Relaxed structures: CdSnPAs

In CdSnPAs, every Sn atom was replaced by Ge or Pb. Each began in the structure of CdSnPAs, and the atoms and the lattice relaxed within its symmetry.

CdSnPAs (I212121), relaxed in LDA (Quantum ESPRESSO):
{"group": "I2_12_12_1", "cell": {"a": 5.899, "b": 5.963, "c": 11.703}, "sites": [["As", "4a", 0.2433, 0, 0.75], ["Cd", "4c", 0, 0.25, 0.6153], ["P", "4b", 0.25, 0.4917, 0], ["Sn", "4c", 0, 0.25, 0.1237]]}

CdSnPAs (I212121), relaxed in SCAN+rVV10 (VASP):
{"group": "I2_12_12_1", "cell": {"a": 5.983, "b": 6.032, "c": 11.784}, "sites": [["As", "4a", 0.2467, 0, 0.75], ["Cd", "4c", 0, 0.25, 0.6164], ["P", "4b", 0.25, 0.4894, 0], ["Sn", "4c", 0, 0.25, 0.1236]]}

CdSnPAs (I212121), relaxed in PBEsol+D3(BJ) (SIESTA):
{"group": "I2_12_12_1", "cell": {"a": 5.916, "b": 6.001, "c": 11.77}, "sites": [["As", "4a", 0.2416, 0, 0.75], ["Cd", "4c", 0, 0.25, 0.6141], ["P", "4b", 0.25, 0.4909, 0], ["Sn", "4c", 0, 0.25, 0.1243]]}

CdGePAs (I212121), relaxed in LDA (Quantum ESPRESSO):
{"group": "I2_12_12_1", "cell": {"a": 5.72, "b": 5.805, "c": 11.027}, "sites": [["As", "4a", 0.2305, 0, 0.25], ["Cd", "4c", 0, 0.25, 0.6155], ["Ge", "4c", 0, 0.25, 0.1222], ["P", "4b", 0.25, 0.4672, 0]]}

CdGePAs (I212121), relaxed in SCAN+rVV10 (VASP):
{"group": "I2_12_12_1", "cell": {"a": 5.784, "b": 5.875, "c": 11.059}, "sites": [["As", "4a", 0.2282, 0, 0.25], ["Cd", "4c", 0, 0.25, 0.6145], ["Ge", "4c", 0, 0.25, 0.1229], ["P", "4b", 0.25, 0.463, 0]]}

CdGePAs (I212121), relaxed in PBEsol+D3(BJ) (SIESTA):
{"group": "I2_12_12_1", "cell": {"a": 5.749, "b": 5.856, "c": 11.084}, "sites": [["As", "4a", 0.2325, 0, 0.25], ["Cd", "4c", 0, 0.25, 0.6143], ["Ge", "4c", 0, 0.25, 0.1225], ["P", "4b", 0.25, 0.4677, 0]]}

CdPbPAs (I212121), relaxed in r2SCAN (VASP):
{"group": "I2_12_12_1", "cell": {"a": 6.074, "b": 6.149, "c": 12.214}, "sites": [["As", "4a", 0.2334, 0, 0.75], ["Cd", "4c", 0, 0.25, 0.6149], ["P", "4b", 0.25, 0.4998, 0], ["Pb", "4c", 0, 0.25, 0.1247]]}

CdPbPAs (I212121), relaxed in PBEsol (VASP):
{"group": "I2_12_12_1", "cell": {"a": 6.022, "b": 6.109, "c": 12.17}, "sites": [["As", "4a", 0.2294, 0, 0.75], ["Cd", "4c", 0, 0.25, 0.6142], ["P", "4b", 0.25, 0.4984, 0.5], ["Pb", "4c", 0, 0.25, 0.125]]}

CdPbPAs (I212121), relaxed in LDA (Quantum ESPRESSO):
{"group": "I2_12_12_1", "cell": {"a": 5.956, "b": 6.042, "c": 12.051}, "sites": [["As", "4a", 0.2283, 0, 0.75], ["Cd", "4c", 0, 0.25, 0.6143], ["P", "4b", 0.25, 0.497, 0.5], ["Pb", "4c", 0, 0.25, 0.125]]}

CdPbPAs (I212121), relaxed in SCAN+rVV10 (VASP):
{"group": "I2_12_12_1", "cell": {"a": 6.024, "b": 6.108, "c": 12.128}, "sites": [["As", "4a", 0.2328, 0, 0.75], ["Cd", "4c", 0, 0.25, 0.6156], ["P", "4b", 0.25, 0.4994, 0.5], ["Pb", "4c", 0, 0.25, 0.1248]]}

CdPbPAs (I212121), relaxed in PBEsol+D3(BJ) (SIESTA):
{"group": "I2_12_12_1", "cell": {"a": 5.968, "b": 6.078, "c": 12.139}, "sites": [["As", "4a", 0.2254, 0, 0.75], ["Cd", "4c", 0, 0.25, 0.6126], ["P", "4b", 0.25, 0.4982, 0.5], ["Pb", "4c", 0, 0.25, 0.1259]]}

CdPbPAs (I212121), held on the lattice of CdSnPAs, relaxed in r2SCAN (VASP):
{"group": "I2_12_12_1", "cell": {"a": 6.002, "b": 6.064, "c": 11.831}, "sites": [["As", "4a", 0.2316, 0, 0.75], ["Cd", "4c", 0, 0.25, 0.6138], ["P", "4b", 0.25, 0.4991, 0], ["Pb", "4c", 0, 0.25, 0.1255]]}

CdPbPAs (I212121), held on the lattice of CdSnPAs, relaxed in PBEsol (VASP):
{"group": "I2_12_12_1", "cell": {"a": 5.963, "b": 6.03, "c": 11.804}, "sites": [["As", "4a", 0.2275, 0, 0.75], ["Cd", "4c", 0, 0.25, 0.6129], ["P", "4b", 0.25, 0.4995, 0.5], ["Pb", "4c", 0, 0.25, 0.1259]]}

CdPbPAs (I212121), held on the lattice of CdSnPAs, relaxed in LDA (Quantum ESPRESSO):
{"group": "I2_12_12_1", "cell": {"a": 5.899, "b": 5.963, "c": 11.703}, "sites": [["As", "4a", 0.2263, 0, 0.75], ["Cd", "4c", 0, 0.25, 0.6128], ["P", "4b", 0.25, 0.4984, 0.5], ["Pb", "4c", 0, 0.25, 0.126]]}

CdPbPAs (I212121), held on the lattice of CdSnPAs, relaxed in SCAN+rVV10 (VASP):
{"group": "I2_12_12_1", "cell": {"a": 5.979, "b": 6.032, "c": 11.791}, "sites": [["As", "4a", 0.2296, 0, 0.75], ["Cd", "4c", 0, 0.25, 0.6129], ["P", "4b", 0.25, 0.4984, 0], ["Pb", "4c", 0, 0.25, 0.1265]]}

CdPbPAs (I212121), held on the lattice of CdSnPAs, relaxed in PBEsol+D3(BJ) (SIESTA):
{"group": "I2_12_12_1", "cell": {"a": 5.916, "b": 6.0, "c": 11.77}, "sites": [["As", "4a", 0.2232, 0, 0.75], ["Cd", "4c", 0, 0.25, 0.611], ["P", "4b", 0.25, 0.4999, 0.5], ["Pb", "4c", 0, 0.25, 0.1271]]}
